Relaxed surfaces of Ni3Fe4 (I4/mmm)

Miller indices refer to the conventional cell with roughly a = 2.5 Å, c = 25.1 Å. A slab's termination, or an adsorbate's site, needn't be the most stable one. Unless it was free, the lattice is the bulk crystal's, which may come from another functional.

A (103) slab (20 Fe and 15 Ni atoms, net moment 68.7 μB), relaxed in r2SCAN with the first 13 atoms held:
35
Lattice="2.5072 0 0 -1.2536 13.0953 0 0 0 25.7784" pbc="T T F"
Ni 0 1.95 10.81
Ni 1.254 7.545 11.179
Fe 0 12.993 11.504
Fe 0 5.495 11.873
Ni 1.254 10.935 12.196
Fe 1.254 3.28 12.518
Fe 0 8.878 12.887
Ni 0 1.23 13.212
Ni 1.254 6.825 13.581
Fe 0 12.273 13.905
Fe 0 4.775 14.275
Ni 1.254 10.215 14.597
Fe 1.254 2.56 14.919
Fe 0 6.839 7.23
Ni 1.254 12.377 7.469
Fe 1.254 4.716 7.729
Fe 0 10.347 8.099
Ni 0 2.691 8.427
Ni 1.254 8.315 8.741
Fe 1.254 0.672 9.035
Fe 0 6.217 9.506
Ni 1.254 11.691 9.791
Fe 1.254 3.999 10.114
Fe 0 9.605 10.496
Fe 0 8.141 15.284
Ni 0 0.535 15.628
Ni 1.254 6.056 15.986
Fe 0 11.539 16.304
Fe 0 3.996 16.741
Ni 1.254 9.434 17.037
Fe 1.254 1.843 17.367
Fe 0 7.401 17.68
Ni 1.254 12.889 17.967
Ni 1.254 5.371 18.311
Fe 0 10.836 18.573

A (101) slab (40 Fe and 30 Ni atoms, net moment 137.4 μB), relaxed in r2SCAN:
70
Lattice="2.5072 0 0 0 25.2124 0 0 0 26.6139" pbc="T T F"
Ni 0 25.202 7.175
Ni 0 3.462 7.5
Ni 1.254 16.152 7.49
Fe 0 7.08 7.913
Fe 1.254 19.752 7.961
Fe 0 10.705 8.219
Fe 1.254 23.344 8.18
Fe 1.254 1.623 8.473
Fe 0 14.277 8.465
Fe 1.254 5.076 8.808
Fe 0 17.74 8.84
Ni 1.254 8.805 9.123
Ni 0 21.474 9.183
Ni 1.254 12.394 9.46
Ni 0 24.974 9.603
Ni 0 3.241 9.94
Ni 1.254 15.882 9.913
Fe 0 6.916 10.278
Fe 1.254 19.575 10.323
Fe 0 10.47 10.575
Fe 1.254 23.081 10.68
Fe 1.254 1.384 11.042
Fe 0 13.984 10.965
Fe 1.254 4.884 11.354
Fe 0 17.52 11.352
Ni 1.254 8.584 11.659
Ni 0 21.209 11.726
Ni 1.254 12.098 12.005
Ni 0 24.721 12.101
Ni 0 3.021 12.443
Ni 1.254 15.619 12.388
Fe 0 6.706 12.757
Fe 1.254 19.322 12.796
Fe 0 10.215 13.077
Fe 1.254 22.836 13.165
Fe 0 13.736 13.448
Fe 1.254 1.144 13.537
Fe 0 17.249 13.817
Fe 1.254 4.654 13.857
Ni 1.254 8.339 14.171
Ni 0 20.953 14.226
Ni 1.254 11.851 14.513
Ni 0 24.474 14.609
Ni 1.254 15.363 14.888
Ni 0 2.776 14.955
Fe 0 6.475 15.26
Fe 1.254 19.052 15.262
Fe 0 9.975 15.572
Fe 1.254 22.588 15.649
Fe 0 13.491 15.934
Fe 1.254 0.889 16.039
Fe 1.254 4.444 16.336
Fe 0 16.996 16.291
Ni 1.254 8.119 16.674
Ni 0 20.69 16.701
Ni 1.254 11.598 17.011
Ni 0 24.178 17.154
Ni 1.254 15.098 17.431
Ni 0 2.555 17.491
Fe 0 6.283 17.806
Fe 1.254 18.832 17.774
Fe 0 9.736 18.141
Fe 1.254 22.295 18.149
Fe 1.254 0.654 18.395
Fe 0 13.228 18.434
Fe 1.254 4.28 18.701
Fe 0 16.82 18.653
Ni 1.254 7.897 19.114
Ni 0 20.42 19.124
Ni 1.254 11.37 19.439
